Relaxed surfaces of Sr4Hf3SnO12 (P-1)

Miller indices refer to the conventional cell with roughly a = 5.8 Å, b = 5.8 Å, c = 8.1 Å, alpha = 90.0°, beta = 90.0°, gamma = 90.0°. A slab's termination, or an adsorbate's site, needn't be the most stable one. Unless it was free, the lattice is the bulk crystal's, which may come from another functional.

A (001) slab (6 Hf, 24 O, 2 Sn and 8 Sr atoms), relaxed in r2SCAN with the first 14 atoms held:
40
Lattice="5.7572 0 0 0.0023 5.7793 0 0 0 29.9628" pbc="T T F"
Hf 0 0 12.068
Hf 2.88 2.89 12.068
O 1.642 1.243 12.349
O 1.239 4.132 12.352
O 5.372 0.085 14.107
Sr 0.035 2.747 14.113
O 3.268 2.969 14.113
Sr 2.854 5.633 14.116
O 1.282 4.171 15.847
O 1.607 1.288 15.854
Hf 5.756 0.003 16.141
Sn 2.879 2.892 16.141
O 4.475 1.614 16.436
O 4.15 4.497 16.429
O 1.465 1.458 7.81
O 1.441 4.332 7.809
Hf 0.076 0.021 8.046
Sn 2.853 2.912 8.067
O 4.327 1.484 8.21
O 4.298 4.359 8.218
Sr 2.925 0.075 9.908
Sr 5.728 2.952 9.906
O 0.338 5.757 9.986
O 2.509 2.849 10.051
O 4.538 1.659 11.773
O 4.116 4.552 11.774
Sr 2.895 0.154 18.145
Sr 5.73 3.037 18.149
O 2.508 2.816 18.168
O 0.365 5.702 18.18
O 4.582 1.714 19.99
O 4.052 4.606 19.989
Hf 2.864 2.875 20.25
Hf 0.015 5.762 20.258
O 1.714 1.17 20.472
O 1.161 4.057 20.476
Sr 5.643 2.679 22.11
Sr 2.992 5.572 22.109
O 3.219 3.039 22.25
O 5.414 0.151 22.262

A (001) slab (6 Hf, 24 O, 2 Sn and 8 Sr atoms), relaxed in r2SCAN with the first 14 atoms held:
40
Lattice="5.7572 0 0 0.0023 5.7793 0 0 0 29.9392" pbc="T T F"
O 4.521 1.648 13.524
O 4.117 4.536 13.527
Hf 0 0 13.808
Hf 2.88 2.89 13.808
O 1.642 1.243 14.089
O 1.239 4.132 14.093
O 5.372 0.085 15.847
Sr 0.035 2.747 15.854
O 3.268 2.969 15.853
Sr 2.854 5.633 15.856
O 1.607 1.288 17.594
O 1.282 4.171 17.587
Hf 5.756 0.003 17.881
Sn 2.879 2.892 17.881
O 5.403 0.138 7.704
O 3.203 3.008 7.702
Sr 5.638 2.673 7.868
Sr 2.984 5.556 7.868
O 1.685 1.187 9.486
O 1.19 4.07 9.478
Sn 2.864 2.867 9.711
Hf 0.017 5.754 9.699
O 4.545 1.667 9.997
O 4.082 4.554 9.979
Sr 2.9 0.158 11.78
O 2.511 2.806 11.753
Sr 5.728 3.043 11.782
O 0.372 5.686 11.775
O 4.468 1.613 18.198
O 4.152 4.496 18.187
O 2.487 2.874 19.91
O 0.366 5.759 19.931
Sr 2.924 0.078 20.035
Sr 5.695 2.961 20.043
O 4.335 1.492 21.681
O 4.284 4.382 21.674
Hf 2.816 2.92 21.847
Hf 0.049 0.028 21.868
O 1.464 1.437 22.127
O 1.399 4.322 22.143

A (1-10) slab (9 Hf, 36 O, 3 Sn and 12 Sr atoms), relaxed in r2SCAN with the first 20 atoms held:
60
Lattice="8.1466 0 0 -0.0023 8.1592 0 0 0 26.0522" pbc="T T F"
Sr 6.094 1.94 11.818
Sr 6.095 6.065 11.778
O 3.773 4.332 11.91
O 0.279 4.389 11.904
O 7.856 7.896 11.904
O 4.361 7.953 11.899
Sr 2.043 2.187 11.99
Sr 2.039 6.22 12.03
O 2.033 0.243 13.612
O 4.355 2.077 13.711
O 7.86 2.071 13.657
O 6.095 4.44 13.722
Hf 4.068 0.031 13.943
Hf 8.141 0.031 13.943
Sn 4.066 4.111 13.943
Hf 8.14 4.111 13.943
O 2.038 3.781 14.164
O 3.778 6.144 14.175
O 0.273 6.151 14.229
O 6.1 7.978 14.274
O 0.348 0.156 7.832
O 3.789 0.16 7.835
O 4.405 3.933 7.82
O 7.777 3.902 7.814
Sr 6.066 2.128 7.92
Sr 6.099 5.836 7.894
Sr 2.07 6.437 8.028
Sr 2.039 2.019 8.055
O 2.032 4.379 9.478
O 7.798 6.137 9.625
O 6.107 0.414 9.676
O 4.41 6.142 9.665
Hf 8.13 0.018 9.829
Hf 0.012 4.1 9.811
Hf 4.048 4.1 9.829
Sn 4.087 0.02 9.855
O 0.341 2.06 10.072
O 3.736 2.058 10.059
O 6.102 3.824 10.139
O 2.041 7.819 10.101
O 3.786 0.285 15.949
O 0.235 0.329 16.004
Sr 6.074 1.952 15.987
O 4.367 3.923 15.995
O 7.85 3.852 16.007
Sr 6.107 6.1 16.042
Sr 2.049 2.13 16.204
Sr 2.049 6.201 16.163
O 8.113 6.164 17.728
O 6.093 0.056 17.765
O 2.042 4.166 17.793
O 4.109 6.175 17.782
Sn 4.058 0.047 17.932
Hf 0.031 0.066 17.936
Hf 4.126 4.091 17.938
Hf 8.086 4.089 17.941
O 4.042 2.066 18.113
O 0.048 2.077 18.197
O 2.047 8.107 18.177
O 6.104 4.172 18.31
